Relaxed surfaces of Rh2Ni17O20 (P-1)

Miller indices refer to the conventional cell with roughly a = 5.1 Å, b = 5.2 Å, c = 14.2 Å, alpha = 93.5°, beta = 93.5°, gamma = 80.4°. A slab's termination, or an adsorbate's site, needn't be the most stable one. Unless it was free, the lattice is the bulk crystal's, which may come from another functional.

A (213) slab with NH3 added as an adsorbate (3 H, 1 N, 68 Ni, 80 O and 8 Rh atoms, net moment 8 μB), relaxed in r2SCAN+U with the first 39 atoms held:
160
Lattice="10.7145 0 0 -3.3491 16.4404 0 0 0 20.9052" pbc="T T F"
O 4.986 7.388 5.725
Rh 2.948 6.969 5.943
Ni 0.328 8.614 6.025
Ni 2.021 0.38 6.107
O 4.095 0.8 6.082
Ni 6.145 1.202 6.101
O 8.145 1.611 6.078
Ni 10.247 1.982 6.1
O 1.618 2.423 6.085
Ni 3.633 2.816 6.1
O 5.664 3.34 6.067
Ni 7.842 3.747 6.079
O 9.856 3.9 6.08
Ni 1.057 4.479 6.07
O 3.17 4.889 6.092
Rh 5.228 5.417 6.055
O 7.165 5.739 6.085
O 0.986 6.612 6.124
Ni 7.013 7.822 6.084
O 8.992 8.402 6.128
O 2.495 9.012 6.07
O 6.527 9.878 6.087
Ni 8.6 10.342 6.116
O -0.012 10.705 6.105
Ni 2.02 11.106 6.115
O 4.055 11.512 6.086
Ni 6.114 11.924 6.127
O 8.179 12.345 6.114
Ni -0.465 12.738 6.129
O 1.586 13.146 6.102
Ni 3.64 13.558 6.117
O 5.69 13.964 6.097
Ni 7.753 14.373 6.12
O -0.894 14.78 6.099
Ni 1.159 15.19 6.115
O 3.206 15.6 6.088
Ni 5.265 16.011 6.108
O 7.33 16.396 6.089
Ni 4.527 9.444 6.151
O 5.288 5.206 8.035
O 0.389 8.589 8.011
Ni 8.188 1.627 8.135
Ni 1.587 2.424 8.141
O 3.63 2.851 8.149
Ni 5.711 3.242 8.13
O 7.767 3.686 8.132
Ni 9.805 4.091 8.095
O 1.156 4.52 8.129
Ni 7.349 5.753 8.098
Rh 0.76 6.57 8.144
O 7.083 7.823 8.145
Ni 6.495 9.837 8.131
O 2.017 0.384 8.16
Ni 4.071 0.797 8.153
O 6.125 1.208 8.152
O 10.252 2.016 8.17
Ni 3.238 4.935 8.161
O 2.717 6.951 8.231
Rh -1.665 8.229 8.151
Ni 2.454 8.999 8.164
O 4.43 9.56 8.182
O -2.061 10.272 8.196
Ni -0.029 10.652 8.185
O 1.98 11.059 8.183
Ni 4.052 11.523 8.163
O 6.125 11.921 8.187
Ni 8.167 12.332 8.186
O -0.481 12.71 8.183
Ni 1.573 13.132 8.172
O 3.622 13.556 8.179
Ni 5.689 13.961 8.167
O 7.752 14.368 8.179
Ni -0.908 14.776 8.163
O 1.147 15.186 8.17
Ni 3.205 15.601 8.157
O 5.259 16.014 8.161
Ni 7.32 16.413 8.16
O 9.406 6.197 8.263
O 6.529 9.793 10.13
O 4.072 0.806 10.24
Ni 6.125 1.218 10.247
O 8.177 1.628 10.231
Ni 10.241 2.033 10.244
O 1.595 2.435 10.232
Ni 3.648 2.853 10.24
O 5.704 3.286 10.223
Ni 7.768 3.663 10.224
O 9.808 4.072 10.222
O 3.25 4.911 10.236
Ni 5.255 5.34 10.236
O 7.285 5.721 10.209
O 0.781 6.42 10.233
O 5.673 13.981 10.239
O 3.199 15.611 10.248
O 7.319 16.424 10.249
Ni 2.01 0.393 10.255
Ni 1.165 4.463 10.254
Ni 9.442 6.158 10.273
Ni 2.777 6.969 10.259
Rh 6.898 7.766 10.254
O 8.862 8.174 10.256
O 2.503 9.038 10.345
Rh 4.479 9.422 10.277
Ni 8.583 10.25 10.308
Ni 1.968 11.056 10.274
O 4.064 11.469 10.282
Ni 6.123 11.906 10.316
O 8.157 12.317 10.275
Ni -0.501 12.765 10.279
O 1.586 13.142 10.261
Ni 3.626 13.568 10.271
Ni 7.738 14.371 10.275
O -0.913 14.797 10.253
Ni 1.144 15.195 10.259
Ni 5.259 16.022 10.251
O 4.849 7.399 10.399
O -0.081 10.81 10.368
Ni 0.698 6.571 12.246
O 2.01 0.398 12.326
Ni 4.059 0.8 12.296
O 6.115 1.215 12.314
Ni 8.182 1.621 12.291
O 10.244 2.031 12.317
Ni 1.58 2.434 12.294
O 3.639 2.843 12.311
Ni 5.694 3.251 12.281
O 7.764 3.648 12.3
Ni 9.83 4.073 12.282
O 1.171 4.479 12.328
Ni 3.211 4.873 12.29
O 5.249 5.279 12.307
Ni 7.355 5.652 12.291
O 9.42 6.12 12.324
O 6.965 7.588 12.283
Ni 8.942 8.201 12.314
O 4.318 9.384 12.307
O -2.012 10.267 12.322
O 2.056 11.073 12.343
Ni 4.149 11.511 12.335
O 6.059 12.101 12.335
Ni 8.068 12.252 12.33
O -0.473 12.726 12.346
Ni 1.569 13.17 12.309
O 3.585 13.57 12.33
Ni 5.674 14.017 12.31
O 7.767 14.395 12.333
Ni -0.936 14.791 12.309
O 1.126 15.199 12.329
Ni 3.19 15.612 12.303
O 5.247 16.041 12.324
Ni 7.315 16.425 12.303
O 2.76 6.941 12.352
Ni 4.932 7.369 12.377
Rh 2.356 8.984 12.431
Rh -0.079 10.637 12.358
O 0.254 8.629 12.639
N 2.303 8.947 14.479
H 1.317 8.826 14.703
H 2.825 8.161 14.853
H 2.645 9.803 14.902

A (213) slab (68 Ni, 80 O and 8 Rh atoms, net moment 8 μB), relaxed in r2SCAN+U with the first 39 atoms held:
156
Lattice="10.7145 0 0 -3.3491 16.4404 0 0 0 20.9052" pbc="T T F"
O 4.986 7.388 5.725
Rh 2.948 6.969 5.943
Ni 0.328 8.614 6.025
Ni 2.021 0.38 6.107
O 4.095 0.8 6.082
Ni 6.145 1.202 6.101
O 8.145 1.611 6.078
Ni 10.247 1.982 6.1
O 1.618 2.423 6.085
Ni 3.633 2.816 6.1
O 5.664 3.34 6.067
Ni 7.842 3.747 6.079
O 9.856 3.9 6.08
Ni 1.057 4.479 6.07
O 3.17 4.889 6.092
Rh 5.228 5.417 6.055
O 7.165 5.739 6.085
O 0.986 6.612 6.124
Ni 7.013 7.822 6.084
O 8.992 8.402 6.128
O 2.495 9.012 6.07
O 6.527 9.878 6.087
Ni 8.6 10.342 6.116
O -0.012 10.705 6.105
Ni 2.02 11.106 6.115
O 4.055 11.512 6.086
Ni 6.114 11.924 6.127
O 8.179 12.345 6.114
Ni -0.465 12.738 6.129
O 1.586 13.146 6.102
Ni 3.64 13.558 6.117
O 5.69 13.964 6.097
Ni 7.753 14.373 6.12
O -0.894 14.78 6.099
Ni 1.159 15.19 6.115
O 3.206 15.6 6.088
Ni 5.265 16.011 6.108
O 7.33 16.396 6.089
Ni 4.527 9.444 6.151
O 5.285 5.206 8.035
O 0.379 8.588 8.009
Ni 8.187 1.628 8.136
Ni 1.585 2.424 8.142
Ni 5.708 3.242 8.131
O 7.763 3.685 8.133
Ni 9.801 4.09 8.096
O 1.15 4.519 8.13
Ni 7.342 5.752 8.1
Rh 0.755 6.57 8.144
O 7.078 7.823 8.149
Ni 6.5 9.838 8.138
O 2.017 0.382 8.162
Ni 4.07 0.798 8.154
O 6.124 1.208 8.153
O 10.25 2.014 8.171
O 3.627 2.851 8.151
Ni 3.234 4.936 8.164
O 2.712 6.941 8.225
Rh -1.669 8.226 8.153
Ni 2.462 9 8.153
O 4.452 9.569 8.176
O -2.055 10.271 8.201
Ni -0.024 10.648 8.175
O 1.981 11.073 8.17
Ni 4.058 11.526 8.159
O 6.13 11.923 8.188
Ni 8.17 12.33 8.188
O -0.479 12.705 8.187
Ni 1.575 13.135 8.171
O 3.625 13.559 8.18
Ni 5.692 13.961 8.168
O 7.756 14.366 8.18
Ni -0.906 14.774 8.165
O 1.146 15.187 8.17
Ni 3.206 15.602 8.158
O 5.26 16.014 8.162
Ni 7.321 16.412 8.161
O 9.398 6.195 8.265
O 6.532 9.798 10.149
O 4.069 0.805 10.243
Ni 6.122 1.219 10.248
O 8.174 1.627 10.233
Ni 10.238 2.031 10.245
O 1.59 2.434 10.234
Ni 3.641 2.857 10.243
O 5.695 3.287 10.226
Ni 7.76 3.663 10.225
O 9.8 4.07 10.225
O 3.235 4.919 10.243
Ni 5.24 5.345 10.238
O 7.271 5.721 10.212
O 0.763 6.424 10.238
O 2.504 9.052 10.189
Ni 1.982 11.057 10.249
O 5.68 13.979 10.242
Ni 2.01 0.39 10.256
Ni 1.157 4.466 10.254
Ni 9.43 6.154 10.275
Ni 2.754 6.992 10.26
Rh 6.884 7.766 10.26
O 8.852 8.17 10.265
Rh 4.462 9.423 10.27
Ni 8.588 10.24 10.313
O 4.066 11.474 10.283
Ni 6.129 11.902 10.318
O 8.167 12.307 10.281
Ni -0.492 12.751 10.282
O 1.588 13.141 10.262
Ni 3.631 13.569 10.271
Ni 7.743 14.365 10.277
O -0.908 14.784 10.26
Ni 1.146 15.194 10.259
O 3.199 15.611 10.251
Ni 5.26 16.021 10.252
O 7.321 16.419 10.252
O 4.837 7.405 10.404
O -0.069 10.787 10.379
O 2.01 0.392 12.325
Ni 4.056 0.802 12.299
O 6.11 1.212 12.314
Ni 8.177 1.62 12.293
O 10.241 2.028 12.316
Ni 1.576 2.435 12.297
O 3.63 2.846 12.311
Ni 5.681 3.254 12.284
O 7.751 3.647 12.299
Ni 9.817 4.068 12.286
O 1.161 4.48 12.327
Ni 3.196 4.886 12.298
O 5.228 5.288 12.307
Ni 7.33 5.651 12.297
O 9.402 6.114 12.326
Ni 0.688 6.549 12.262
O 2.721 6.982 12.344
O 6.938 7.591 12.286
Ni 8.917 8.17 12.33
O 4.23 9.381 12.289
O -1.948 10.254 12.328
O 2.046 11.104 12.322
Ni 4.159 11.514 12.343
O 6.074 12.093 12.334
Ni 8.089 12.246 12.334
O -0.449 12.653 12.346
Ni 1.582 13.176 12.313
O 3.598 13.57 12.328
Ni 5.684 14.011 12.313
O -2.929 14.382 12.335
Ni -0.929 14.79 12.312
O 1.12 15.192 12.331
Ni 3.195 15.612 12.306
O 5.252 16.037 12.324
Ni 7.317 16.422 12.305
Ni 4.887 7.379 12.388
Rh -0.011 10.576 12.358
Rh 2.268 9.024 12.47
O 0.231 8.602 12.689
